Relaxed crystal structures

LaAl4C3N (Cm), relaxed in r2SCAN:
{"group": "Cm", "cell": {"a": 11.617, "b": 3.349, "c": 8.065, "beta": 134.35}, "sites": [["La", "2a", 0, 0, 0], ["Al", "2a", 0.3473, 0, 0.1685], ["Al", "2a", 0.1707, 0, 0.5347], ["Al", "2a", 0.6216, 0, 0.8036], ["Al", "2a", 0.8019, 0, 0.4442], ["N", "2a", 0.2136, 0, 0.8109], ["C", "2a", 0.392, 0, 0.6352], ["C", "2a", 0.7416, 0, 0.1448], ["C", "2a", 0.5775, 0, 0.3443]]}

LaAl4C3N (C2/m), relaxed in r2SCAN:
{"group": "C2/m", "cell": {"a": 11.469, "b": 3.355, "c": 11.689, "beta": 91.82}, "sites": [["La", "4i", 0.2344, 0, 0.7639], ["Al", "4i", 0.1597, 0, 0.0233], ["Al", "4i", 0.3417, 0, 0.4772], ["Al", "4i", 0.4883, 0, 0.1642], ["Al", "4i", 0.0328, 0, 0.3412], ["N", "4i", 0.8291, 0, 0.5615], ["C", "4i", 0.4373, 0, 0.342], ["C", "4i", 0.6611, 0, 0.9266], ["C", "4i", 0.0839, 0, 0.1744]]}

LaMgAl3C2N2 (C2/m), relaxed in r2SCAN:
{"group": "C2/m", "cell": {"a": 11.41, "b": 3.364, "c": 11.859, "beta": 94.21}, "sites": [["La", "4i", 0.2531, 0, 0.7361], ["Al", "4i", 0.1592, 0, 0.0219], ["Mg", "4i", 0.3518, 0, 0.4874], ["Al", "4i", 0.4744, 0, 0.156], ["Al", "4i", 0.0252, 0, 0.3266], ["N", "4i", 0.8273, 0, 0.5913], ["C", "4i", 0.4313, 0, 0.3239], ["N", "4i", 0.6687, 0, 0.9387], ["C", "4i", 0.069, 0, 0.1548]]}

LaAl3SiC4 (C2/m), relaxed in revTPSS:
{"group": "C2/m", "cell": {"a": 11.521, "b": 3.321, "c": 11.622, "beta": 90.06}, "sites": [["La", "4i", 0.2395, 0, 0.7525], ["Al", "4i", 0.1619, 0, 0.0241], ["Al", "4i", 0.3433, 0, 0.4813], ["Al", "4i", 0.4851, 0, 0.1565], ["Si", "4i", 0.0353, 0, 0.3338], ["C", "4i", 0.8308, 0, 0.5774], ["C", "4i", 0.4459, 0, 0.3408], ["C", "4i", 0.6624, 0, 0.9275], ["C", "4i", 0.0795, 0, 0.1743]]}

LaMgAl3C2N2 (C2/m), relaxed in r2SCAN:
{"group": "C2/m", "cell": {"a": 11.605, "b": 3.344, "c": 11.679, "beta": 90.46}, "sites": [["La", "4i", 0.2507, 0, 0.758], ["Al", "4i", 0.1601, 0, 0.0192], ["Mg", "4i", 0.3447, 0, 0.4821], ["Al", "4i", 0.4812, 0, 0.1589], ["Al", "4i", 0.0315, 0, 0.3339], ["N", "4i", 0.8294, 0, 0.5861], ["N", "4i", 0.4455, 0, 0.3348], ["C", "4i", 0.6674, 0, 0.9223], ["C", "4i", 0.0753, 0, 0.1664]]}

LaAl4C3N (P-1), relaxed in r2SCAN:
{"group": "P-1", "cell": {"a": 6.012, "b": 6.047, "c": 6.682, "alpha": 106.16, "beta": 106.07, "gamma": 86.99}, "sites": [["La", "1a", 0, 0, 0], ["La", "1b", 0, 0, 0.5], ["Al", "2i", 0.8141, 0.5394, 0.0895], ["Al", "2i", 0.8211, 0.5459, 0.5905], ["Al", "2i", 0.4536, 0.8246, 0.8201], ["Al", "2i", 0.4559, 0.8224, 0.3187], ["N", "2i", 0.8298, 0.3649, 0.8011], ["C", "2i", 0.8385, 0.3535, 0.2957], ["C", "2i", 0.3562, 0.1658, 0.3801], ["C", "2i", 0.3509, 0.1722, 0.8817]]}

SmAl4C3N (C2/m), relaxed in revTPSS:
{"group": "C2/m", "cell": {"a": 11.257, "b": 3.325, "c": 11.823, "beta": 92.49}, "sites": [["Sm", "4i", 0.2281, 0, 0.7727], ["Al", "4i", 0.1591, 0, 0.0251], ["Al", "4i", 0.3396, 0, 0.4706], ["Al", "4i", 0.4936, 0, 0.1644], ["Al", "4i", 0.0319, 0, 0.3416], ["N", "4i", 0.8354, 0, 0.5549], ["C", "4i", 0.4296, 0, 0.3332], ["C", "4i", 0.6567, 0, 0.9291], ["C", "4i", 0.0933, 0, 0.1793]]}

YAl4C3N (C2/m), relaxed in r2SCAN:
{"group": "C2/m", "cell": {"a": 11.077, "b": 3.292, "c": 11.944, "beta": 93.3}, "sites": [["Y", "4i", 0.2234, 0, 0.7796], ["Al", "4i", 0.1599, 0, 0.0269], ["Al", "4i", 0.3366, 0, 0.4649], ["Al", "4i", 0.4974, 0, 0.1652], ["Al", "4i", 0.0317, 0, 0.3417], ["N", "4i", 0.841, 0, 0.5483], ["C", "4i", 0.4245, 0, 0.3271], ["C", "4i", 0.653, 0, 0.9318], ["C", "4i", 0.1001, 0, 0.1826]]}

SmAl4C3N (C2/m), relaxed in r2SCAN:
{"group": "C2/m", "cell": {"a": 11.264, "b": 3.318, "c": 11.816, "beta": 92.56}, "sites": [["Sm", "4i", 0.228, 0, 0.7729], ["Al", "4i", 0.1598, 0, 0.0252], ["Al", "4i", 0.3387, 0, 0.4705], ["Al", "4i", 0.4932, 0, 0.1652], ["Al", "4i", 0.0323, 0, 0.3414], ["N", "4i", 0.8355, 0, 0.5546], ["C", "4i", 0.43, 0, 0.3339], ["C", "4i", 0.6569, 0, 0.9289], ["C", "4i", 0.0925, 0, 0.1787]]}

SmAl4C3N (P-3m1), relaxed in r2SCAN:
{"group": "P-3m1", "cell": {"a": 3.397, "c": 22.126}, "sites": [["Sm", "1a", 0, 0, 0], ["Sm", "1b", 0, 0, 0.5], ["C", "2d", "1/3", "2/3", 0.0771], ["Al", "2d", "1/3", "2/3", 0.8915], ["C", "2d", "1/3", "2/3", 0.8009], ["Al", "2d", "1/3", "2/3", 0.1985], ["N", "2d", "1/3", "2/3", 0.3054], ["Al", "2d", "1/3", "2/3", 0.7103], ["Al", "2d", "1/3", "2/3", 0.3919], ["C", "2d", "1/3", "2/3", 0.5771]]}

SmAl4C3N (P21/m), relaxed in r2SCAN:
{"group": "P2_1/m", "cell": {"a": 7.981, "b": 3.315, "c": 8.358, "beta": 87.22}, "sites": [["Sm", "2e", 0.7303, 0.25, 0.7141], ["Al", "2e", 0.9451, 0.25, 0.1171], ["Al", "2e", 0.3864, 0.25, 0.9394], ["Al", "2e", 0.5716, 0.25, 0.3842], ["Al", "2e", 0.1028, 0.25, 0.5743], ["N", "2e", 0.1445, 0.25, 0.9654], ["C", "2e", 0.5057, 0.25, 0.1564], ["C", "2e", 0.3415, 0.25, 0.5145], ["C", "2e", 1.0093, 0.25, 0.3382]]}

SmAl4C3N (Cm), relaxed in r2SCAN:
{"group": "Cm", "cell": {"a": 11.727, "b": 3.314, "c": 7.99, "beta": 134.88}, "sites": [["Sm", "2a", 0.012, 0, 0.008], ["Al", "2a", 0.3436, 0, 0.1578], ["Al", "2a", 0.1646, 0, 0.5294], ["Al", "2a", 0.6137, 0, 0.7984], ["Al", "2a", 0.8002, 0, 0.4489], ["N", "2a", 0.1978, 0, 0.7976], ["C", "2a", 0.3888, 0, 0.6468], ["C", "2a", 0.7415, 0, 0.1482], ["C", "2a", 0.5708, 0, 0.328]]}
